Relaxed structures: P42/mmc PtS(101) on P21/c TaON(100)

2 cells of PtS(101) on 2 of TaON(100), with [10-1] along [011]; the film is strained by +4.7% and +1.6% in the plane and −3.2% along its normal. The learned potential PET-MAD placed the film on the substrate, for up to three pairs of terminations. DFT then relaxed up to 6 Å on each side of the interface, with the rest of the substrate held and the rest of the film rigid, and the same atoms of each slab alone.

The interface (32 N, 32 O, 32 Pt, 32 S and 32 Ta atoms), relaxed in r2SCAN+rVV10:
160
Lattice="5.0313 5.1739 0 -5.0313 5.1739 0 0 0 56" pbc="T T F"
O 1.349 2.797 6.883
O -3.862 5.383 6.884
O 1.169 5.383 6.884
O 1.348 7.971 6.883
Ta 0.358 3.987 8.029
Ta -2.874 6.575 8.025
Ta 2.157 6.575 8.025
Ta 0.358 9.161 8.029
N -1.252 2.757 8.619
N -1.264 5.346 8.616
N 3.767 5.346 8.616
N -1.252 7.931 8.619
N 1.22 2.645 9.371
N -3.737 5.233 9.37
N 1.295 5.233 9.37
N 1.22 7.819 9.371
Ta -0.277 1.399 9.985
Ta -2.238 3.986 9.983
Ta 2.793 3.986 9.983
Ta -0.277 6.573 9.985
O -1.636 2.288 11.111
O -0.88 4.875 11.11
O 4.152 4.875 11.11
O -1.636 7.462 11.111
O 0.858 1.373 11.764
O -3.372 3.96 11.763
O 1.659 3.96 11.763
O 0.857 6.547 11.764
Ta 0.225 4.829 12.868
Ta -2.74 7.416 12.868
Ta 2.291 7.416 12.868
Ta 0.225 10.003 12.868
N -1.226 3.582 13.599
N -1.29 6.169 13.599
N 3.742 6.169 13.599
N -1.226 8.756 13.599
N 1.226 3.473 14.158
N -3.742 6.06 14.158
N 1.29 6.06 14.158
N 1.226 8.647 14.158
Ta -0.225 2.226 14.889
Ta -2.291 4.813 14.889
Ta 2.74 4.813 14.889
Ta -0.225 7.4 14.889
O -1.652 3.083 16.014
O -0.864 5.67 16.014
O 4.168 5.67 16.014
O -1.652 8.257 16.014
O 0.864 2.208 16.631
O -3.379 4.795 16.631
O 1.652 4.795 16.631
O 0.864 7.382 16.631
Ta 0.225 0.478 17.756
Ta -2.74 3.065 17.756
Ta 2.291 3.065 17.756
Ta 0.225 5.652 17.756
N -1.29 1.818 18.487
N -1.226 4.405 18.487
N 3.805 4.405 18.487
N -1.29 6.992 18.487
N 1.29 1.709 19.046
N -3.805 4.296 19.046
N 1.226 4.296 19.046
N 1.29 6.883 19.046
Ta -0.225 3.049 19.777
Ta -2.291 5.636 19.777
Ta 2.74 5.636 19.777
Ta -0.225 8.223 19.777
O -0.877 1.315 20.93
O -1.638 3.907 20.887
O 3.361 3.903 20.906
O -0.83 6.47 20.857
O -3.372 5.633 21.487
O 0.862 8.214 21.479
O 0.859 3.01 21.579
O 1.666 5.612 21.574
Ta -2.739 3.91 22.596
Ta 0.179 6.471 22.6
Ta 0.248 1.29 22.695
Ta 2.278 3.849 22.694
N -1.382 7.741 23.224
N -1.184 5.201 23.283
N -1.281 2.638 23.421
N 3.797 5.188 23.5
N -3.767 5.114 23.824
N 1.253 7.741 23.852
N 1.23 2.495 24.127
N 1.204 5.109 24.069
Ta 2.63 6.489 24.526
Ta -0.15 9.007 24.642
Ta -0.308 3.917 24.681
Ta -2.22 6.436 24.709
O -1.821 4.63 25.559
O -0.783 7.325 25.579
O 3.175 6.952 26.159
O 0.016 9.826 26.228
S 0.002 3.805 27.387
S -2.695 6.439 27.426
Pt -1.554 2.184 28.11
Pt 2.148 3.472 28.148
Pt -4.271 4.861 28.105
Pt -0.379 6.037 28.135
S 1.871 5.749 28.734
S -0.664 8.292 28.758
S -1.303 2.481 30.321
S -3.815 5.051 30.304
Pt 0.931 2.132 30.977
Pt -1.581 4.725 30.963
Pt 2.175 6.036 31.002
Pt -0.328 8.598 31.008
S 0.642 4.383 31.654
S -1.875 6.964 31.656
S 2.466 6.301 33.277
S -0.049 8.888 33.277
Pt -0.334 0.791 33.938
Pt -2.85 3.378 33.938
Pt 0.921 4.676 33.938
Pt -1.595 7.263 33.938
S -0.62 3.044 34.6
S -3.135 5.631 34.6
S 1.239 5.04 36.203
S -1.277 7.627 36.203
Pt -0.306 3.414 36.864
Pt 3.47 4.703 36.865
Pt -2.822 6.001 36.864
Pt 0.954 7.29 36.865
S 3.185 6.956 37.527
S 0.669 9.543 37.527
S 0.012 3.778 39.13
S -2.504 6.365 39.13
Pt -1.533 2.152 39.791
Pt 2.243 3.442 39.792
Pt -4.049 4.739 39.791
Pt -0.273 6.029 39.792
S 1.958 5.694 40.454
S -0.558 8.281 40.454
S -1.215 2.516 42.057
S -3.731 5.103 42.057
Pt 1.016 2.18 42.719
Pt -1.5 4.767 42.719
Pt 2.271 6.064 42.718
Pt -0.244 8.651 42.718
S 0.731 4.433 43.381
S -1.785 7.02 43.381
S 2.546 6.363 44.993
S 0.03 8.95 44.993
Pt -0.248 0.855 45.619
Pt -2.764 3.442 45.619
Pt 1.008 4.73 45.656
Pt -1.508 7.317 45.656
S -0.538 3.097 46.232
S -3.054 5.684 46.232
S 1.259 5.003 47.954
S -1.257 7.59 47.954
Pt -0.322 3.316 48.447
Pt -2.838 5.903 48.447
Pt 3.521 4.696 48.477
Pt 1.005 7.283 48.477
S 3.223 6.928 49.126
S 0.707 9.515 49.126

The strained slab of P42/mmc PtS(101) alone (32 Pt and 32 S atoms), relaxed in r2SCAN+rVV10:
64
Lattice="5.0313 5.1739 0 -5.0313 5.1739 0 0 0 35.84" pbc="T T F"
S -0.093 3.749 7.109
S -2.609 6.336 7.109
Pt -1.564 2.198 7.785
Pt 2.107 3.378 7.812
Pt -4.08 4.785 7.785
Pt -0.408 5.965 7.812
S 1.871 5.676 8.305
S -0.644 8.263 8.305
S -1.32 2.448 9.972
S -3.835 5.035 9.972
Pt 0.929 2.127 10.532
Pt -1.587 4.715 10.532
Pt 2.176 5.997 10.584
Pt -0.339 8.584 10.584
S 0.637 4.367 11.24
S -1.878 6.954 11.24
S 2.442 6.272 12.869
S -0.073 8.86 12.869
Pt -0.358 0.762 13.53
Pt -2.874 3.349 13.53
Pt 0.897 4.647 13.53
Pt -1.619 7.234 13.53
S -0.643 3.015 14.193
S -3.159 5.602 14.193
S 1.215 5.011 15.796
S -1.3 7.598 15.796
Pt -0.33 3.385 16.457
Pt 3.446 4.675 16.457
Pt -2.846 5.972 16.457
Pt 0.93 7.262 16.457
S 3.161 6.927 17.119
S 0.645 9.514 17.119
S -0.012 3.749 18.723
S -2.527 6.336 18.723
Pt -1.557 2.123 19.384
Pt 2.219 3.413 19.384
Pt -4.073 4.71 19.384
Pt -0.297 6 19.384
S 1.934 5.666 20.046
S -0.582 8.253 20.046
S -1.239 2.487 21.649
S -3.755 5.074 21.649
Pt 0.992 2.151 22.311
Pt -1.524 4.738 22.311
Pt 2.247 6.035 22.311
Pt -0.268 8.622 22.311
S 0.707 4.404 22.973
S -1.809 6.991 22.973
S 2.522 6.334 24.585
S 0.006 8.921 24.585
Pt -0.272 0.826 25.212
Pt -2.788 3.413 25.212
Pt 0.984 4.701 25.248
Pt -1.532 7.288 25.248
S -0.562 3.068 25.824
S -3.078 5.655 25.824
S 1.235 4.974 27.547
S -1.281 7.561 27.547
Pt -0.346 3.288 28.039
Pt -2.862 5.875 28.039
Pt 3.497 4.667 28.069
Pt 0.981 7.254 28.069
S 3.199 6.899 28.719
S 0.684 9.486 28.719
